Relaxed point defects in ZnSiO3 (Pbca)

Each is one defect in a periodic cell, named by the atoms that it adds and removes. Nearby atoms may have rearranged, and its site needn't be the most stable one. Unless it was free, the lattice is the bulk crystal's, which may come from another functional.

F in place of one O atom (FO95Si32Zn32, charge -1), relaxed in r2SCAN:
160
Lattice="-10.5894 0 0 -5.2947 0 9.1985 0 18.2027 0" pbc="T T T"
O -9.958 14.797 0.038
Zn -7.459 2.244 0.124
Zn -2.16 2.262 0.113
O -8.635 5.698 0.085
O -3.332 5.737 0.074
O -6.444 7.898 0.087
O -1.151 7.928 0.148
O -6.822 16.975 0.129
O -1.541 16.977 0.135
Zn -0.431 11.333 0.158
F -3.354 9.546 0.275
Zn -8.278 11.428 1.246
Zn -10.122 2.324 1.323
Zn -4.823 2.318 1.316
Zn -3.036 11.399 1.409
Si -4.773 14.035 1.444
O -6.449 1.134 1.474
O -1.166 1.143 1.476
O -8.416 3.377 1.529
O -3.138 3.391 1.504
Si -8.389 5.017 1.528
Si -3.098 5.03 1.506
Si -6.699 8.618 1.506
O -6.653 10.247 1.482
O -4.737 12.406 1.454
O -10.018 12.485 1.487
Si -10.049 14.107 1.495
Si -6.439 17.706 1.516
Si -1.151 17.713 1.517
Si -1.43 8.631 1.581
O -1.351 10.27 1.62
O -8.165 8.145 2.025
O -10.225 17.268 1.955
O -4.926 17.255 1.958
O -6.968 5.508 2.146
O -1.66 5.49 2.099
O -3.439 14.603 2.222
O -2.785 8.083 2.308
O -11.378 14.63 2.27
O -8.723 14.636 2.289
O -6.078 14.571 2.251
O -9.611 5.497 2.492
O -4.311 5.506 2.493
O -10.784 8.112 2.526
O -5.513 8.115 2.523
O -7.576 17.262 2.616
O -2.28 17.261 2.626
O -9.102 1.143 3.109
O -3.806 1.137 3.109
O -11.071 3.378 3.087
O -5.772 3.379 3.083
Si -11.044 5.021 3.092
Si -5.736 5.018 3.101
Si -9.339 8.613 3.059
Si -4.086 8.605 3.147
O -9.344 10.238 3.097
O -4.097 10.236 3.112
O -7.418 12.46 3.064
O -2.115 12.494 3.065
Si -7.405 14.085 3.067
Si -2.128 14.12 3.051
Si -9.089 17.714 3.057
Si -3.796 17.708 3.062
Zn -5.772 11.326 3.225
Zn -7.473 2.324 3.281
Zn -2.177 2.319 3.278
Zn -11.016 11.343 3.27
O -9.475 16.981 4.442
O -4.184 16.979 4.45
Zn -4.809 2.241 4.475
Zn -10.1 2.252 4.482
O -11.3 5.71 4.524
O -9.035 7.883 4.462
Zn -8.417 11.326 4.492
Zn -3.118 11.385 4.466
O -12.638 14.825 4.5
O -7.301 14.784 4.521
O -5.967 5.689 4.554
O -3.882 7.926 4.598
O -12.171 10.278 4.618
O -9.92 12.551 4.591
O -11.708 1.235 4.744
O -6.415 1.225 4.739
O -8.557 3.417 4.664
O -3.276 3.414 4.657
Zn -12.848 6.855 4.728
O -6.823 10.296 4.745
O -4.645 12.526 4.654
Zn -11.089 15.976 4.701
Zn -5.779 15.954 4.717
Zn -7.485 6.839 4.777
Zn -10.14 6.942 5.919
Zn -13.709 15.886 5.916
Zn -8.415 15.881 5.897
Zn -4.902 6.853 6
Si -11.792 9.591 6.032
Si -10.138 13.206 6.05
Si -12.099 0.5 6.127
Si -6.807 0.491 6.122
Si -13.792 4.099 6.117
Si -8.496 4.113 6.122
O -13.801 5.724 6.14
O -8.515 5.735 6.133
O -11.856 7.954 6.067
Si -4.837 13.192 6.112
O -10.113 14.845 6.085
O -4.814 14.831 6.124
O -12.086 17.071 6.076
O -6.795 17.061 6.074
O -6.582 7.985 6.196
Si -6.592 9.632 6.207
O -10.253 10.002 6.332
O -13.617 0.946 6.56
O -8.323 0.939 6.556
O -11.561 12.71 6.642
O -5.089 10.073 6.705
O -6.231 12.691 6.769
O -12.488 3.558 6.923
O -9.836 3.567 6.88
O -7.194 3.59 6.944
O -4.551 3.589 6.885
O -14.179 12.691 7.04
O -8.884 12.723 6.972
O -12.977 10.066 7.082
O -10.967 0.94 7.234
O -5.677 0.94 7.229
O -7.782 10.139 7.197
O -9.28 8.021 7.628
Si -14.749 0.499 7.665
Si -9.449 0.494 7.669
Si -11.145 4.093 7.686
Si -5.85 4.131 7.701
O -11.165 5.714 7.671
O -5.863 5.76 7.691
O -14.46 7.97 7.716
Si -14.436 9.606 7.663
Si -12.751 13.171 7.662
Si -7.495 13.17 7.677
O -12.745 14.816 7.657
O -7.455 14.81 7.69
O -14.731 17.071 7.709
O -9.433 17.066 7.721
Si -9.33 9.727 7.772
Zn -12.819 6.83 7.869
Zn -7.552 6.984 7.896
Zn -11.055 15.882 7.862
Zn -5.769 15.885 7.88
O -14.363 1.237 9.049
O -9.057 1.235 9.048
Zn -10.157 6.867 8.997
Zn -13.712 15.95 9.049
O -11.216 3.413 9.148
Zn -15.46 6.865 9.106
O -14.702 10.317 9.09
Zn -10.864 11.146 9.066
O -12.466 12.478 9.084
O -7.303 12.452 9.117
Zn -8.436 15.938 9.076
O -5.913 3.435 9.157
O -9.973 14.749 9.197

F in place of one O atom (FO95Si32Zn32, atomic moments summing to 0.6 μB), loosely relaxed in r2SCAN:
160
Lattice="-10.5894 0 0 -5.2947 0 9.1985 0 18.2027 0" pbc="T T T"
O -8.578 5.685 0.049
O -3.282 5.655 0.041
Zn -7.452 2.241 0.123
Zn -2.155 2.236 0.127
O -6.377 7.884 0.135
O -1.138 7.879 0.116
Zn -5.818 11.46 0.052
O -9.968 14.779 0.058
O -4.669 14.805 0.064
O -6.836 16.983 0.14
O -1.53 16.982 0.13
Zn -0.491 11.362 0.156
Zn -10.115 2.287 1.314
Zn -4.823 2.287 1.314
Zn -8.408 11.421 1.305
O -6.463 1.131 1.492
O -1.163 1.129 1.492
O -8.43 3.372 1.518
O -3.131 3.363 1.53
Si -8.414 5.003 1.504
Si -3.115 4.993 1.507
Si -6.758 8.638 1.519
Si -1.488 8.611 1.517
O -1.502 10.245 1.496
O -6.752 10.268 1.498
Zn -3.056 11.533 1.498
Si -10.117 14.114 1.521
Si -4.82 14.124 1.518
Si -6.451 17.7 1.533
Si -1.153 17.698 1.527
O -10.124 12.48 1.563
O -4.792 12.486 1.556
O -2.976 8.134 2.003
O -8.266 8.169 1.964
O -10.233 17.242 1.971
O -4.94 17.248 1.975
O -7.049 5.523 2.214
O -1.752 5.522 2.205
O -11.476 14.64 2.24
O -6.18 14.636 2.237
O -9.695 5.524 2.373
O -4.406 5.521 2.354
O -8.834 14.639 2.382
O -3.53 14.635 2.38
O -10.914 8.161 2.585
O -5.622 8.175 2.616
O -7.583 17.246 2.632
O -2.293 17.247 2.622
O -5.778 3.364 3.05
O -9.108 1.124 3.098
O -3.811 1.13 3.105
O -11.075 3.372 3.059
Si -11.061 5.003 3.074
Si -5.764 4.995 3.072
Si -9.412 8.619 3.05
Si -4.115 8.613 3.082
O -4.083 10.248 3.125
O -9.407 10.25 3.105
O -7.456 12.488 3.07
O -2.15 12.503 3.122
Si -7.469 14.118 3.091
Si -2.171 14.143 3.111
Si -9.098 17.694 3.07
Si -3.801 17.699 3.07
Zn -5.765 11.387 3.244
Zn -7.465 2.27 3.266
Zn -2.179 2.293 3.273
Zn -11.041 11.411 3.326
O -9.054 7.883 4.445
Zn -10.101 2.238 4.452
Zn -4.806 2.242 4.459
O -11.233 5.679 4.532
O -5.92 5.666 4.532
O -3.761 7.884 4.479
Zn -8.406 11.38 4.467
O -9.473 16.981 4.468
O -4.181 16.982 4.466
O -8.563 3.398 4.628
O -3.283 3.43 4.632
Zn -3.141 11.367 4.552
O -4.702 12.526 4.643
O -12.613 14.814 4.564
O -7.312 14.783 4.555
O -11.707 1.235 4.73
O -6.404 1.221 4.731
Zn -7.455 6.846 4.686
Zn -12.755 6.857 4.737
O -6.812 10.319 4.694
O -9.959 12.516 4.687
Zn -5.785 15.963 4.725
O -12.104 10.346 4.768
Zn -11.073 15.967 4.752
Zn -10.123 6.767 5.881
Zn -4.831 6.783 5.908
Zn -13.718 15.926 5.939
Zn -8.408 15.9 5.923
O -6.446 7.954 6.043
Si -12.082 0.516 6.127
Si -6.788 0.502 6.126
Si -13.709 4.088 6.097
Si -8.407 4.071 6.085
O -13.729 5.722 6.128
O -8.419 5.7 6.083
O -11.749 7.967 6.095
Si -6.421 9.582 6.071
Si -10.135 13.204 6.142
Si -4.852 13.203 6.103
O -10.095 14.838 6.146
O -4.834 14.835 6.133
O -12.067 17.09 6.093
O -6.782 17.074 6.089
Si -11.753 9.6 6.158
O -13.596 0.963 6.568
O -8.298 0.961 6.568
O -10.234 10.028 6.641
O -4.938 10.05 6.554
O -12.345 3.566 6.803
O -7.049 3.563 6.814
O -11.529 12.732 6.813
O -14.127 12.683 6.917
O -6.192 12.667 6.854
O -9.697 3.572 6.953
O -4.399 3.566 6.965
O -8.84 12.674 6.985
O -10.944 0.973 7.222
O -5.652 0.959 7.223
O -12.917 10.045 7.209
O -7.583 10.017 7.157
O -9.108 7.848 7.604
Si -9.038 9.452 7.56
O -12.782 14.881 7.629
Si -14.731 0.503 7.665
Si -9.435 0.509 7.663
Si -11.062 4.077 7.67
Si -5.763 4.073 7.679
O -11.089 5.711 7.656
O -5.778 5.708 7.662
O -14.414 7.964 7.721
Si -14.41 9.596 7.672
Si -12.81 13.245 7.692
Si -7.486 13.193 7.705
O -7.458 14.825 7.686
O -14.723 17.074 7.707
O -9.429 17.081 7.709
Zn -7.467 6.727 7.873
Zn -12.768 6.81 7.887
Zn -11.07 15.924 7.884
Zn -5.763 15.896 7.879
O -14.35 1.226 9.058
O -9.055 1.229 9.059
O -11.218 3.414 9.134
O -5.925 3.414 9.143
Zn -10.125 6.796 9.07
Zn -15.413 6.853 9.067
F -9.147 9.902 9.114
O -14.792 10.324 9.061
Zn -13.73 15.955 9.079
Zn -8.433 15.971 9.067
O -7.338 12.507 9.163
O -12.747 12.68 9.195

F in place of one O atom (FO191Si64Zn64, charge +1), relaxed in r2SCAN:
320
Lattice="-10.5894 0 9.1985 10.5894 0 9.1985 0 18.2027 0" pbc="T T T"
Zn 0.465 2.297 1.322
O -1.168 1.131 1.493
Si -1.496 8.607 1.538
O -1.484 10.241 1.499
Si 0.48 14.118 1.523
Si -1.155 17.702 1.538
O 0.493 12.484 1.552
O 2.293 8.159 2.005
O 0.356 17.248 1.98
O -1.779 5.533 2.232
O -0.874 14.635 2.254
O 0.871 5.532 2.378
O 1.771 14.638 2.376
O -0.361 8.158 2.641
O 3.004 17.248 2.642
O -2.29 17.252 2.638
O 1.48 1.129 3.122
O -0.499 3.373 3.065
Si -0.491 5.004 3.083
Si 1.148 8.61 3.094
O 1.159 10.243 3.139
O -2.151 12.483 3.081
O 3.133 12.491 3.079
Si -2.164 14.117 3.108
Si 3.127 14.125 3.102
Si 1.491 17.7 3.079
Zn -2.185 2.301 3.286
Zn 3.116 2.294 3.282
Zn -0.468 11.411 3.291
Zn 0.482 2.248 4.464
Zn -4.816 2.253 4.468
O -0.66 5.668 4.548
O -3.781 7.879 4.47
O 1.52 7.89 4.495
Zn -3.13 11.372 4.475
Zn 2.164 11.38 4.464
O -4.174 16.992 4.477
O 1.11 16.972 4.471
O 2.01 3.424 4.648
O 4.656 5.681 4.556
O -2.012 14.775 4.575
O 3.276 14.782 4.569
O -1.121 1.237 4.742
O 4.181 1.228 4.74
O -3.29 3.432 4.653
Zn -2.19 6.845 4.726
Zn 3.118 6.845 4.734
O 3.763 10.343 4.736
O 0.607 12.506 4.721
O -4.66 12.553 4.655
Zn -0.487 15.955 4.745
Zn 4.805 15.961 4.743
O -1.545 10.337 4.753
Zn -4.838 6.799 5.927
Zn 0.432 6.754 5.891
Zn 5.76 6.797 5.913
Zn -3.12 15.929 5.929
Zn 2.171 15.919 5.925
Si -6.795 0.521 6.141
Si -1.498 0.516 6.136
Si 3.799 0.508 6.133
Si -3.139 4.093 6.118
Si 2.163 4.084 6.112
O -3.147 5.728 6.143
O 2.144 5.72 6.134
O -6.466 7.972 6.095
O -1.182 7.964 6.09
O 4.128 7.973 6.081
Si -6.452 9.602 6.144
Si -1.199 9.59 6.135
Si 4.158 9.601 6.109
Si -4.819 13.221 6.117
Si 5.768 13.2 6.131
O 5.782 14.832 6.146
O -4.809 14.851 6.143
O -6.781 17.091 6.105
O -1.478 17.085 6.095
O 3.807 17.077 6.097
Si 0.475 13.195 6.176
O 0.486 14.825 6.162
O -3.01 0.962 6.582
O 2.289 0.967 6.574
O -4.944 10.061 6.589
O 0.315 10.059 6.607
O 5.649 10.064 6.588
O -7.075 3.582 6.838
O -1.785 3.567 6.84
O 3.52 3.574 6.837
O -6.172 12.691 6.84
O -3.517 12.694 6.949
O 4.415 12.677 6.866
O -4.428 3.579 6.975
O 0.869 3.568 6.965
O 6.168 3.571 6.969
O -0.849 12.674 6.981
O 1.763 12.665 7.03
O 7.062 12.679 6.979
O -5.658 0.971 7.238
O -0.363 0.969 7.234
O 4.934 0.957 7.233
O 2.985 10.046 7.201
O -7.593 10.062 7.233
O 8.296 10.059 7.243
O -2.302 10.057 7.253
Si 1.508 9.504 7.532
Si -4.148 0.516 7.68
Si 1.151 0.522 7.67
Si 6.444 0.505 7.678
Si -5.786 4.096 7.697
Si -0.49 4.078 7.688
Si 4.812 4.086 7.692
O -5.797 5.731 7.675
O -0.506 5.714 7.66
O 4.803 5.721 7.666
O 1.468 7.92 7.709
O -3.818 7.972 7.731
O 6.769 7.972 7.718
Si -3.816 9.602 7.692
Si 6.787 9.603 7.686
Si -7.464 13.211 7.693
Si -2.203 13.243 7.718
Si 3.128 13.207 7.721
Si 8.419 13.204 7.7
O -7.458 14.841 7.676
O 3.14 14.835 7.688
O 8.429 14.835 7.672
O -2.168 14.867 7.661
O -4.138 17.085 7.722
O 1.163 17.091 7.706
O 6.457 17.075 7.718
Zn -7.487 6.799 7.893
Zn -2.195 6.79 7.884
Zn 3.114 6.753 7.882
Zn 8.401 6.799 7.89
Zn -5.772 15.923 7.89
Zn -0.482 15.947 7.877
Zn 4.826 15.914 7.884
F 1.123 10.226 8.974
O -9.061 1.229 9.073
O -3.767 1.235 9.074
O 1.53 1.235 9.067
O 6.823 1.227 9.071
Zn -4.827 6.85 9.075
Zn 0.455 6.774 9.09
Zn -10.116 6.851 9.071
Zn 5.767 6.856 9.067
O -9.479 10.337 9.072
O -4.191 10.332 9.082
O 6.407 10.33 9.077
Zn -8.437 15.966 9.078
Zn -3.148 15.976 9.083
Zn 2.162 15.996 9.059
Zn 7.451 15.96 9.071
O -5.938 3.431 9.16
O -0.637 3.426 9.157
O 4.655 3.426 9.157
O 9.95 3.429 9.158
O -7.315 12.537 9.153
O 3.277 12.524 9.18
O 8.572 12.535 9.163
O -2.133 12.62 9.207
O 0.636 14.821 9.243
Zn -7.46 2.248 9.342
Zn -2.166 2.25 9.344
Zn 3.132 2.246 9.342
Zn 8.424 2.247 9.339
O -8.584 5.679 9.259
O -3.287 5.685 9.257
O 2.015 5.658 9.252
O 7.295 5.68 9.25
O -6.421 7.881 9.345
O -1.09 7.869 9.328
O 4.159 7.88 9.323
O 9.468 7.879 9.345
Zn -5.79 11.36 9.337
Zn 4.823 11.364 9.337
Zn 10.103 11.361 9.346
O -9.961 14.781 9.256
O -4.664 14.783 9.262
O 5.927 14.776 9.261
O -1.54 16.983 9.348
O 3.771 16.987 9.343
O 9.053 16.974 9.346
Zn -0.585 11.495 9.366
O -6.833 16.978 9.35
Zn -4.831 2.301 10.524
Zn 0.464 2.295 10.525
Zn 5.76 2.297 10.523
Zn -8.413 11.409 10.519
Zn 7.474 11.407 10.526
O -1.451 10.242 10.603
Zn -3.152 11.378 10.555
O 0.555 12.476 10.611
O -6.462 1.132 10.698
O -1.169 1.133 10.698
O 4.125 1.135 10.702
O -8.439 3.376 10.741
O -3.144 3.381 10.739
O 2.15 3.372 10.746
O 7.441 3.378 10.736
Si -8.428 5.009 10.72
Si -3.134 5.013 10.718
Si 2.166 5.002 10.723
Si 7.451 5.01 10.712
Si -6.792 8.609 10.737
Si -1.482 8.608 10.707
Si 3.786 8.612 10.713
O -6.783 10.243 10.696
O 3.773 10.246 10.652
Zn 2.3 11.566 10.732
Si -4.815 14.112 10.723
Si 0.497 14.125 10.683
Si 5.78 14.115 10.726
Si -6.451 17.702 10.742
Si -1.158 17.705 10.741
Si 4.141 17.706 10.74
O -4.826 12.477 10.751
O 5.778 12.479 10.755
O -2.991 8.182 11.167
O 2.268 8.176 11.155
O 7.58 8.16 11.182
O -4.938 17.248 11.183
O 0.353 17.244 11.18
O 5.649 17.25 11.189
O -7.072 5.533 11.444
O -1.775 5.541 11.433
O 3.516 5.538 11.443
O -0.864 14.578 11.427
O 4.422 14.636 11.449
O -6.166 14.638 11.454
O -4.423 5.538 11.571
O 0.865 5.539 11.554
O 6.164 5.537 11.569
O -3.515 14.605 11.577
O 1.775 14.6 11.571
O 7.067 14.631 11.583
O -5.644 8.163 11.826
O -0.358 8.194 11.827
O 4.925 8.177 11.814
O -2.291 17.243 11.837
O 2.997 17.245 11.828
O -3.811 1.13 12.32
O 1.476 1.134 12.317
O 6.774 1.138 12.315
O -5.789 3.378 12.27
O -0.499 3.383 12.269
O 4.795 3.381 12.271
Si -5.779 5.01 12.292
Si -0.487 5.014 12.288
Si 4.809 5.013 12.295
Si -4.133 8.61 12.269
Si 1.156 8.627 12.275
Si 6.44 8.609 12.275
O -4.119 10.246 12.311
O 6.457 10.243 12.326
O 1.173 10.271 12.311
O -2.137 12.449 12.278
O 3.158 12.503 12.34
Si -2.157 14.088 12.293
Si 3.138 14.146 12.319
Si -3.802 17.701 12.28
Si 1.489 17.706 12.275
Si 6.79 17.709 12.278
Zn -2.183 2.301 12.486
Zn 3.11 2.303 12.487
Zn -5.766 11.414 12.478
Zn 4.854 11.419 12.534
Zn -0.478 11.377 12.565
Zn -4.811 2.25 13.667
Zn 0.478 2.254 13.668
O -0.633 5.691 13.747
O -3.757 7.885 13.66
O 1.533 7.903 13.665
Zn -3.151 11.353 13.694
O -2 14.765 13.75
O -4.179 16.971 13.671
O 1.11 16.98 13.667
O 2.004 3.435 13.849
O 4.654 5.686 13.755
Zn 2.156 11.352 13.76
O 3.277 14.815 13.772
O -1.118 1.232 13.942
O 4.172 1.237 13.943
O -3.284 3.43 13.85
Zn -2.167 6.853 13.939
Zn 3.122 6.859 13.939
O 3.761 10.335 13.95
O -4.673 12.527 13.868
O 0.629 12.535 13.857
Zn -0.491 15.965 13.938
Zn 4.808 15.991 13.949
O -1.549 10.323 13.956
Zn 0.463 6.808 15.125
Zn -3.118 15.908 15.121
Zn 2.168 15.938 15.137
Si -1.499 0.507 15.333
Si -3.132 4.094 15.314
Si 2.158 4.099 15.312
O -3.146 5.728 15.333
O 2.145 5.734 15.332
O -1.169 7.97 15.298
Si -1.159 9.599 15.349
Si 0.473 13.212 15.321
O 0.489 14.841 15.339
O -1.488 17.076 15.289
O -3.01 0.956 15.777
O 2.28 0.966 15.779
O 0.355 10.061 15.777
O -1.778 3.577 16.04
O -0.879 12.682 16.044
O 0.869 3.58 16.168
O 1.777 12.683 16.152
O -0.367 0.956 16.436
Si 1.147 0.51 16.877
Si -0.487 4.096 16.894
O -0.502 5.73 16.87
O 1.475 7.973 16.919
Si 1.488 9.605 16.882
O 1.16 17.079 16.914
Zn -0.476 15.917 17.085

F in place of one O atom (FO95Si32Zn32, charge +1), loosely relaxed in HSE06:
160
Lattice="-10.5894 0 0 -5.2947 0 9.1985 0 18.2027 0" pbc="T T T"
O -3.285 5.65 0.048
O -4.65 14.824 0.045
Zn -7.465 2.246 0.136
Zn -2.162 2.241 0.136
O -8.581 5.679 0.054
O -6.391 7.871 0.127
O -1.134 7.883 0.123
Zn -0.468 11.356 0.135
O -9.954 14.766 0.069
O -6.835 16.985 0.147
O -1.514 16.992 0.136
Zn -5.88 11.511 0.162
Zn -10.123 2.29 1.301
Zn -4.829 2.287 1.298
O -6.735 10.247 1.395
Zn -8.448 11.368 1.352
O -4.727 12.481 1.395
O -6.467 1.132 1.493
O -1.169 1.131 1.498
O -8.444 3.377 1.524
O -3.148 3.366 1.533
Si -8.432 5.002 1.508
Si -3.136 4.989 1.51
Si -6.764 8.616 1.502
Si -1.491 8.618 1.51
O -1.513 10.246 1.451
Zn -2.978 11.574 1.531
Si -10.102 14.101 1.527
Si -4.784 14.125 1.479
Si -6.456 17.708 1.535
Si -1.155 17.707 1.533
O -10.124 12.471 1.568
O -8.264 8.195 1.983
O -2.996 8.18 1.972
O -4.953 17.248 1.985
O -10.241 17.251 1.988
O -7.079 5.525 2.231
O -1.784 5.52 2.225
O -6.149 14.569 2.212
O -4.437 5.522 2.337
O -11.449 14.63 2.26
O -9.725 5.525 2.353
O -8.8 14.597 2.368
O -3.507 14.59 2.366
O -10.923 8.191 2.588
O -5.628 8.204 2.603
O -7.593 17.25 2.623
O -2.306 17.248 2.606
O -9.109 1.127 3.109
O -3.818 1.129 3.101
O -11.088 3.373 3.055
O -5.796 3.378 3.061
Si -11.08 4.997 3.068
Si -5.786 5.003 3.075
Si -9.42 8.621 3.063
Si -4.123 8.636 3.067
O -9.401 10.254 3.117
O -4.103 10.275 3.107
O -7.425 12.451 3.065
Si -7.44 14.087 3.076
Si -2.148 14.142 3.119
Si -9.098 17.704 3.073
Si -3.807 17.707 3.066
O -2.127 12.504 3.153
Zn -7.473 2.288 3.29
Zn -2.18 2.286 3.287
Zn -5.761 11.372 3.342
Zn -11.023 11.422 3.36
Zn -10.108 2.248 4.453
Zn -4.814 2.247 4.453
O -11.245 5.67 4.523
O -5.931 5.684 4.527
O -9.069 7.892 4.456
O -3.765 7.911 4.456
Zn -8.406 11.372 4.488
O -7.284 14.76 4.529
O -9.464 16.975 4.462
O -4.176 16.986 4.457
O -8.576 3.421 4.646
O -3.286 3.424 4.643
Zn -3.143 11.37 4.563
O -4.695 12.536 4.643
O -12.607 14.814 4.566
O -11.705 1.219 4.735
O -6.406 1.213 4.732
Zn -12.781 6.838 4.711
Zn -7.476 6.84 4.719
O -6.823 10.312 4.743
O -9.952 12.502 4.734
Zn -5.777 15.967 4.727
O -12.132 10.329 4.753
Zn -11.064 15.969 4.761
Zn -10.156 6.735 5.87
Zn -4.841 6.78 5.894
Zn -8.402 15.906 5.894
Zn -13.719 15.951 5.931
Si -12.074 0.51 6.131
Si -6.781 0.496 6.122
Si -13.721 4.088 6.1
Si -8.422 4.084 6.102
O -13.74 5.719 6.117
O -8.444 5.715 6.117
O -11.765 7.953 6.07
O -6.465 7.957 6.075
Si -11.783 9.57 6.126
Si -6.435 9.573 6.117
Si -4.821 13.216 6.102
O -10.082 14.819 6.15
O -4.81 14.836 6.133
O -12.055 17.083 6.108
O -6.775 17.069 6.086
Si -10.091 13.198 6.182
O -13.582 0.948 6.578
O -8.284 0.955 6.571
O -10.275 10.036 6.599
O -4.952 10.045 6.596
O -12.362 3.571 6.812
O -7.063 3.578 6.82
O -14.067 12.687 6.871
O -6.145 12.681 6.873
O -9.713 3.573 6.954
O -4.416 3.572 6.957
O -11.415 12.68 6.979
O -8.799 12.669 7.022
O -5.639 0.941 7.211
O -10.933 0.967 7.214
O -12.901 10.035 7.223
O -7.615 10.026 7.187
Si -9.087 9.49 7.531
Si -14.723 0.497 7.664
Si -9.427 0.511 7.656
Si -11.075 4.076 7.668
Si -5.773 4.082 7.675
O -11.095 5.708 7.65
O -5.787 5.712 7.662
O -9.12 7.913 7.71
O -14.411 7.959 7.719
Si -14.403 9.58 7.686
Si -12.783 13.237 7.694
Si -7.439 13.208 7.719
O -7.433 14.829 7.68
O -12.755 14.855 7.652
O -14.705 17.069 7.7
O -9.42 17.086 7.689
Zn -7.483 6.733 7.9
Zn -12.789 6.774 7.882
Zn -5.755 15.917 7.893
Zn -11.073 15.955 7.885
F -9.468 10.217 8.96
Zn -8.418 15.999 9.039
O -14.355 1.214 9.056
O -9.054 1.219 9.052
O -11.228 3.417 9.128
O -5.931 3.417 9.132
Zn -15.419 6.841 9.066
Zn -10.14 6.77 9.085
O -14.77 10.313 9.07
Zn -13.729 15.961 9.083
O -7.301 12.524 9.172
O -12.741 12.601 9.173

F in place of one O atom (FO95Si32Zn32, charge -1), relaxed in HSE06:
160
Lattice="-10.5894 0 0 -5.2947 0 9.1985 0 18.2027 0" pbc="T T T"
O -4.679 14.756 0.013
Zn -7.468 2.25 0.124
Zn -2.169 2.266 0.113
O -8.636 5.699 0.093
O -3.331 5.738 0.083
O -6.448 7.907 0.095
O -9.955 14.8 0.052
O -6.818 16.984 0.133
O -1.541 16.985 0.14
O -1.148 7.931 0.158
Zn -0.424 11.334 0.151
F -3.354 9.55 0.274
Zn -8.275 11.427 1.235
Zn -10.127 2.32 1.308
Zn -4.829 2.313 1.298
Zn -3.032 11.395 1.4
Si -4.766 14.032 1.449
O -6.459 1.139 1.477
O -1.174 1.146 1.477
O -8.426 3.379 1.524
O -3.148 3.391 1.498
Si -8.398 5.012 1.529
Si -3.107 5.024 1.507
Si -6.694 8.628 1.508
O -6.65 10.253 1.483
O -4.732 12.41 1.451
O -10.012 12.484 1.484
Si -10.042 14.101 1.499
Si -6.45 17.716 1.517
Si -1.161 17.722 1.518
Si -1.428 8.641 1.582
O -1.341 10.274 1.617
O -8.153 8.157 2.04
O -10.243 17.281 1.97
O -4.945 17.269 1.972
O -1.675 5.48 2.107
O -6.982 5.497 2.153
O -3.431 14.598 2.22
O -2.772 8.093 2.32
O -11.367 14.62 2.277
O -8.713 14.626 2.283
O -6.067 14.564 2.261
O -9.627 5.486 2.483
O -4.324 5.495 2.487
O -10.773 8.125 2.511
O -5.5 8.126 2.508
O -7.592 17.275 2.606
O -2.298 17.273 2.613
Si -2.122 14.114 3.047
O -9.11 1.146 3.109
O -3.815 1.143 3.107
O -11.081 3.38 3.091
O -5.782 3.381 3.088
Si -11.054 5.016 3.092
Si -5.746 5.014 3.1
Si -9.334 8.622 3.061
Si -4.08 8.614 3.143
O -9.345 10.242 3.094
O -4.094 10.24 3.109
O -7.414 12.462 3.071
O -2.111 12.494 3.07
Si -7.399 14.081 3.065
Si -9.098 17.723 3.056
Si -3.806 17.72 3.062
Zn -5.771 11.324 3.232
Zn -7.478 2.321 3.297
Zn -2.181 2.316 3.294
Zn -11.018 11.34 3.284
O -9.473 16.991 4.438
O -4.18 16.991 4.446
Zn -4.818 2.247 4.475
Zn -10.107 2.257 4.481
O -11.297 5.711 4.519
O -5.966 5.692 4.545
O -9.04 7.887 4.457
Zn -8.417 11.324 4.493
Zn -3.118 11.385 4.467
O -12.634 14.823 4.488
O -7.296 14.788 4.509
O -3.882 7.932 4.587
O -12.173 10.269 4.629
O -9.921 12.55 4.602
O -11.709 1.223 4.745
O -6.418 1.215 4.741
O -8.56 3.414 4.676
O -3.278 3.409 4.67
Zn -12.852 6.85 4.724
O -4.648 12.525 4.66
Zn -11.081 15.97 4.698
Zn -5.767 15.951 4.72
Zn -7.491 6.836 4.774
O -6.823 10.288 4.751
Zn -10.141 6.947 5.917
Zn -13.704 15.891 5.899
Zn -8.406 15.889 5.88
Zn -4.898 6.852 5.992
Si -11.795 9.581 6.038
Si -12.088 0.49 6.126
Si -6.795 0.483 6.123
Si -13.795 4.102 6.121
Si -8.501 4.117 6.124
O -13.802 5.72 6.135
O -8.52 5.733 6.129
O -11.864 7.949 6.065
Si -10.13 13.211 6.052
Si -4.829 13.196 6.111
O -10.101 14.845 6.079
O -4.804 14.829 6.12
O -12.077 17.067 6.073
O -6.782 17.059 6.076
O -6.583 7.98 6.191
Si -6.602 9.622 6.206
O -10.262 9.989 6.344
O -13.598 0.932 6.572
O -8.304 0.926 6.568
O -5.107 10.061 6.716
O -11.55 12.724 6.651
O -6.221 12.704 6.772
O -12.495 3.565 6.93
O -9.845 3.575 6.874
O -7.201 3.597 6.946
O -4.557 3.594 6.879
O -14.166 12.704 7.031
O -8.87 12.734 6.965
O -12.991 10.056 7.07
O -10.949 0.927 7.22
O -5.657 0.926 7.217
O -7.799 10.13 7.183
O -9.281 8.018 7.631
Si -14.736 0.488 7.667
Si -9.438 0.484 7.668
Si -11.149 4.099 7.683
Si -5.853 4.132 7.696
O -11.169 5.714 7.681
O -5.867 5.754 7.691
O -14.464 7.968 7.714
Si -14.444 9.598 7.657
Si -12.744 13.179 7.662
Si -7.486 13.175 7.677
O -12.738 14.818 7.662
O -7.446 14.809 7.697
O -14.72 17.065 7.709
O -9.424 17.062 7.717
Si -9.336 9.718 7.774
Zn -12.821 6.833 7.879
Zn -7.549 6.987 7.906
Zn -11.052 15.886 7.875
Zn -5.765 15.89 7.896
O -14.365 1.225 9.048
O -9.059 1.223 9.045
Zn -10.158 6.871 9.003
O -11.219 3.409 9.135
O -5.916 3.429 9.144
Zn -15.464 6.861 9.1
O -14.696 10.31 9.082
Zn -10.872 11.153 9.059
O -12.467 12.483 9.076
O -7.3 12.452 9.108
Zn -13.703 15.946 9.052
Zn -8.431 15.934 9.075
